Relaxed crystal structures

BaPH (R3m), relaxed in HSE06+D3:
{"group": "R3m", "cell": {"a": 4.846, "c": 10.332}, "sites": [["Ba", "3a", 0, 0, 0], ["P", "3a", 0, 0, 0.4952], ["H", "3a", 0, 0, 0.3558]]}

AgCN (R3m), relaxed in HSE06+D3:
{"group": "R3m", "cell": {"a": 5.946, "c": 5.245}, "sites": [["Ag", "3a", 0, 0, 0], ["C", "3a", 0, 0, 0.3867], ["N", "3a", 0, 0, 0.6067]]}

CsSeH (R3m), relaxed in HSE06+D3:
{"group": "R3m", "cell": {"a": 5.665, "c": 10.124}, "sites": [["Cs", "3a", 0, 0, 0], ["H", "3a", 0, 0, 0.3569], ["Se", "3a", 0, 0, 0.502]]}

KSeH (R3m), relaxed in HSE06+D3:
{"group": "R3m", "cell": {"a": 5.055, "c": 9.731}, "sites": [["K", "3a", 0, 0, 0], ["H", "3a", 0, 0, 0.352], ["Se", "3a", 0, 0, 0.5029]]}

SrPH (R3m), relaxed in HSE06+D3:
{"group": "R3m", "cell": {"a": 4.584, "c": 9.731}, "sites": [["Sr", "3a", 0, 0, 0], ["P", "3a", 0, 0, 0.4984], ["H", "3a", 0, 0, 0.3505]]}

CNI (R3m), relaxed in HSE06+D3:
{"group": "R3m", "cell": {"a": 6.68, "c": 5.85}, "sites": [["C", "3a", 0, 0, 0], ["N", "3a", 0, 0, 0.1969], ["I", "3a", 0, 0, 0.6577]]}

CNI (R3m), relaxed in HSE06+D3:
{"group": "R3m", "cell": {"a": 4.18, "c": 16.946}, "sites": [["C", "3a", 0, 0, 0], ["N", "3a", 0, 0, 0.0681], ["I", "3a", 0, 0, 0.8833]]}
